Relaxed structures: Fm-3m NaF(100) on Fm-3m KCl(100)

9 cells of NaF(100) on 5 of KCl(100), with [01-1] along [01-3]; the film is strained by +2.3% and +2.3% in the plane and −0.6% along its normal. The learned potential PET-MAD placed the film on the substrate, for up to three pairs of terminations. DFT then relaxed up to 6 Å on each side of the interface, with the rest of the substrate held and the rest of the film rigid, and the same atoms of each slab alone.

The interface (30 Cl, 72 F, 30 K and 72 Na atoms), relaxed in r2SCAN+rVV10:
204
Lattice="4.4126 8.8252 0 -8.8252 4.4126 0 0 0 48" pbc="T T F"
Cl -0.002 0.002 6.786
K -2.207 2.208 6.811
Cl -4.415 4.414 6.786
Cl -0.002 4.414 6.786
K -6.62 6.621 6.811
K -2.207 6.621 6.811
K 2.205 6.621 6.811
Cl -4.415 8.827 6.786
Cl -0.002 8.827 6.786
K -2.207 11.033 6.811
Cl -2.204 2.209 9.904
K -8.818 4.418 9.904
K -4.405 4.418 9.904
K 0.007 4.418 9.904
Cl -6.617 6.622 9.904
Cl -2.204 6.622 9.904
Cl 2.209 6.622 9.904
K -4.405 8.83 9.904
K 0.007 8.83 9.904
Cl -2.204 11.035 9.904
Cl 0 0 13.028
K -2.206 2.206 13.028
Cl -4.413 4.413 13.028
Cl 0 4.413 13.028
K -6.619 6.619 13.028
K -2.206 6.619 13.028
K 2.206 6.619 13.028
Cl -4.413 8.825 13.028
Cl 0 8.825 13.028
K -2.206 11.031 13.028
K 0 0 16.148
Cl -2.206 2.206 16.148
K -4.413 4.413 16.148
K 0 4.413 16.148
Cl -6.619 6.619 16.148
Cl -2.206 6.619 16.148
Cl 2.206 6.619 16.148
K -4.413 8.825 16.148
K 0 8.825 16.148
Cl -2.206 11.031 16.148
Cl 0 0.005 19.294
K -2.205 2.206 19.263
Cl -4.416 4.417 19.254
Cl -0.007 4.416 19.296
K -6.627 6.63 19.259
K -2.203 6.627 19.26
K 2.204 6.621 19.253
Cl -4.414 8.825 19.296
Cl -0.003 8.834 19.29
K -2.216 11.032 19.261
K -4.422 4.417 22.287
Cl 2.197 6.623 22.343
K -0.043 0.057 22.408
Cl -2.199 2.246 22.396
K 0.037 4.384 22.416
Cl -6.632 6.596 22.385
Cl -2.245 6.642 22.389
K -0.048 8.793 22.402
K -4.374 8.872 22.413
Cl -2.181 11.034 22.392
F -0.61 0.73 25.182
Na -1.492 2.951 25.215
F 0.717 3.82 25.179
Na -7.229 6.009 25.194
Na -2.831 7.349 25.205
F -0.61 8.229 25.169
F -3.7 9.556 25.194
Na -1.476 10.438 25.204
Na 0.062 6.025 25.341
F -5.031 6.703 25.349
Na 1.592 8.907 25.342
F -3.693 2.28 25.365
F -6.56 3.814 25.352
F -2.137 5.151 25.362
Na -5.903 8.903 25.354
Na -4.345 11.767 25.355
Na -4.351 4.492 25.469
F 2.269 6.701 25.487
Na -0.649 0.8 27.535
F -1.415 2.98 27.548
Na 0.758 3.755 27.535
F -7.299 5.988 27.542
F -2.854 7.425 27.545
Na -0.674 8.193 27.532
Na -3.629 9.6 27.537
F -1.449 10.367 27.545
Na -3.64 2.272 27.594
Na -6.57 3.767 27.589
Na -2.138 5.206 27.593
F 0.046 5.974 27.595
Na -5.079 6.703 27.587
F -5.848 8.886 27.6
F 1.541 8.913 27.595
F -4.341 11.823 27.601
F -4.357 4.489 27.658
Na 2.264 6.695 27.656
F -0.672 0.806 29.844
Na -1.415 3.005 29.837
F 0.782 3.754 29.843
Na -7.299 5.966 29.834
Na -2.877 7.428 29.835
F -0.677 8.171 29.843
F -3.625 9.626 29.845
Na -1.426 10.369 29.835
F -3.627 2.277 29.863
F -6.566 3.756 29.862
Na -4.357 4.487 29.878
F -2.146 5.217 29.863
Na 0.05 5.961 29.854
F -5.088 6.697 29.862
F 2.262 6.694 29.885
Na -5.833 8.893 29.856
Na 1.53 8.905 29.855
Na -4.35 11.836 29.857
Na -0.68 0.81 32.126
Na -3.621 2.281 32.126
F -1.415 3.016 32.126
Na -6.563 3.752 32.126
Na 0.791 3.752 32.126
F -4.357 4.487 32.126
Na -2.151 5.222 32.126
F -7.299 5.958 32.126
F 0.056 5.958 32.126
Na -5.092 6.693 32.126
Na 2.262 6.693 32.126
F -2.886 7.429 32.126
Na -0.68 8.164 32.126
F -5.828 8.899 32.126
F 1.527 8.899 32.126
Na -3.621 9.635 32.126
F -1.415 10.37 32.126
F -4.357 11.841 32.126
F -0.68 0.81 34.385
F -3.621 2.281 34.385
Na -1.415 3.016 34.385
F -6.563 3.752 34.385
F 0.791 3.752 34.385
Na -4.357 4.487 34.385
F -2.151 5.222 34.385
Na -7.299 5.958 34.385
Na 0.056 5.958 34.385
F -5.092 6.693 34.385
F 2.262 6.693 34.385
Na -2.886 7.429 34.385
F -0.68 8.164 34.385
Na -5.828 8.899 34.385
Na 1.527 8.899 34.385
F -3.621 9.635 34.385
Na -1.415 10.37 34.385
Na -4.357 11.841 34.385
Na -0.68 0.81 36.645
Na -3.621 2.281 36.645
F -1.415 3.016 36.645
Na -6.563 3.752 36.645
Na 0.791 3.752 36.645
F -4.357 4.487 36.645
Na -2.151 5.222 36.645
F -7.299 5.958 36.645
F 0.056 5.958 36.645
Na -5.092 6.693 36.645
Na 2.262 6.693 36.645
F -2.886 7.429 36.645
Na -0.68 8.164 36.645
F -5.828 8.899 36.645
F 1.527 8.899 36.645
Na -3.621 9.635 36.645
F -1.415 10.37 36.645
F -4.357 11.841 36.645
F -0.674 0.814 38.917
F -3.616 2.284 38.917
Na -1.409 3.02 38.922
F -6.558 3.755 38.917
F 0.797 3.755 38.917
Na -4.351 4.491 38.922
F -2.145 5.226 38.917
Na -7.293 5.962 38.922
Na 0.061 5.962 38.922
F -5.087 6.697 38.917
F 2.267 6.697 38.917
Na -2.88 7.433 38.922
F -0.674 8.168 38.917
Na -5.822 8.903 38.922
Na 1.532 8.903 38.922
F -3.616 9.639 38.917
Na -1.409 10.374 38.922
Na -4.351 11.845 38.922
Na -0.681 0.809 41.181
Na -3.623 2.28 41.181
F -1.415 3.015 41.212
Na -6.564 3.75 41.181
Na 0.79 3.75 41.181
F -4.357 4.486 41.212
Na -2.152 5.221 41.181
F -7.299 5.957 41.212
F 0.056 5.957 41.212
Na -5.093 6.692 41.181
Na 2.261 6.692 41.181
F -2.886 7.428 41.212
Na -0.681 8.163 41.181
F -5.828 8.899 41.212
F 1.526 8.899 41.212
Na -3.623 9.634 41.181
F -1.415 10.37 41.212
F -4.357 11.841 41.212

The strained slab of Fm-3m NaF(100) alone (72 F and 72 Na atoms), relaxed in r2SCAN+rVV10:
144
Lattice="4.4126 8.8252 0 -8.8252 4.4126 0 0 0 30.24" pbc="T T F"
F -0.681 0.81 7.173
F -3.622 2.28 7.172
Na -1.417 3.016 7.189
F -6.565 3.751 7.173
F 0.789 3.751 7.172
Na -4.358 4.488 7.191
F -2.152 5.223 7.172
Na -7.301 5.957 7.19
Na 0.054 5.958 7.188
F -5.094 6.694 7.172
F 2.261 6.693 7.17
Na -2.888 7.429 7.188
F -0.681 8.165 7.172
Na -5.831 8.9 7.189
Na 1.526 8.9 7.189
F -3.622 9.634 7.172
Na -1.417 10.37 7.189
Na -4.359 11.839 7.189
Na 0.789 3.752 9.45
Na -0.68 0.81 9.451
Na -3.623 2.28 9.452
F -1.416 3.017 9.455
Na -6.565 3.752 9.452
F -4.358 4.488 9.454
Na -2.151 5.223 9.451
F -7.3 5.958 9.455
F 0.055 5.959 9.454
Na -5.094 6.694 9.451
Na 2.261 6.693 9.453
F -2.887 7.429 9.455
Na -0.681 8.165 9.45
F -5.829 8.9 9.454
F 1.526 8.9 9.454
Na -3.622 9.634 9.451
F -1.416 10.371 9.455
F -4.359 11.841 9.454
F -0.68 0.811 11.727
F -3.622 2.282 11.727
Na -1.416 3.016 11.727
F -6.564 3.753 11.727
F 0.791 3.752 11.726
Na -4.358 4.488 11.728
F -2.151 5.224 11.727
Na -7.3 5.959 11.727
Na 0.054 5.958 11.727
F -5.093 6.694 11.727
F 2.261 6.694 11.728
Na -2.887 7.43 11.727
F -0.681 8.166 11.727
Na -5.829 8.9 11.727
Na 1.525 8.9 11.727
F -3.622 9.636 11.727
Na -1.417 10.371 11.727
Na -4.358 11.842 11.727
Na -0.679 0.811 14
Na -3.621 2.282 14
F -1.415 3.018 14
Na -6.563 3.753 14
Na 0.792 3.753 14
F -4.356 4.489 14
Na -2.15 5.224 14
F -7.298 5.959 14
F 0.056 5.959 14
Na -5.092 6.695 14
Na 2.263 6.695 14
F -2.885 7.43 14
Na -0.679 8.166 14
F -5.827 8.901 14
F 1.527 8.901 14
Na -3.621 9.636 14
F -1.415 10.372 14
F -4.356 11.843 14
F -0.679 0.811 16.26
F -3.621 2.282 16.26
Na -1.415 3.018 16.26
F -6.563 3.753 16.26
F 0.792 3.753 16.26
Na -4.356 4.489 16.26
F -2.15 5.224 16.26
Na -7.298 5.959 16.26
Na 0.056 5.959 16.26
F -5.092 6.695 16.26
F 2.263 6.695 16.26
Na -2.885 7.43 16.26
F -0.679 8.166 16.26
Na -5.827 8.901 16.26
Na 1.527 8.901 16.26
F -3.621 9.636 16.26
Na -1.415 10.372 16.26
Na -4.356 11.843 16.26
Na -0.679 0.811 18.519
Na -3.621 2.282 18.519
F -1.415 3.018 18.519
Na -6.563 3.753 18.519
Na 0.792 3.753 18.519
F -4.356 4.489 18.519
Na -2.15 5.224 18.519
F -7.298 5.959 18.519
F 0.056 5.959 18.519
Na -5.092 6.695 18.519
Na 2.263 6.695 18.519
F -2.885 7.43 18.519
Na -0.679 8.166 18.519
F -5.827 8.901 18.519
F 1.527 8.901 18.519
Na -3.621 9.636 18.519
F -1.415 10.372 18.519
F -4.356 11.843 18.519
F -0.674 0.815 20.792
F -3.615 2.286 20.792
Na -1.409 3.022 20.796
F -6.557 3.757 20.792
F 0.797 3.757 20.792
Na -4.351 4.492 20.796
F -2.144 5.228 20.792
Na -7.292 5.963 20.796
Na 0.062 5.963 20.796
F -5.086 6.699 20.792
F 2.268 6.699 20.792
Na -2.88 7.434 20.796
F -0.674 8.169 20.792
Na -5.821 8.905 20.796
Na 1.533 8.905 20.796
F -3.615 9.64 20.792
Na -1.409 10.376 20.796
Na -4.351 11.847 20.796
Na -0.68 0.81 23.055
Na -3.622 2.281 23.055
F -1.415 3.017 23.086
Na -6.564 3.752 23.055
Na 0.791 3.752 23.055
F -4.356 4.488 23.086
Na -2.151 5.223 23.055
F -7.298 5.959 23.086
F 0.056 5.959 23.086
Na -5.093 6.694 23.055
Na 2.262 6.694 23.055
F -2.886 7.43 23.086
Na -0.68 8.165 23.055
F -5.827 8.901 23.086
F 1.527 8.901 23.086
Na -3.622 9.635 23.055
F -1.415 10.371 23.086
F -4.356 11.842 23.086
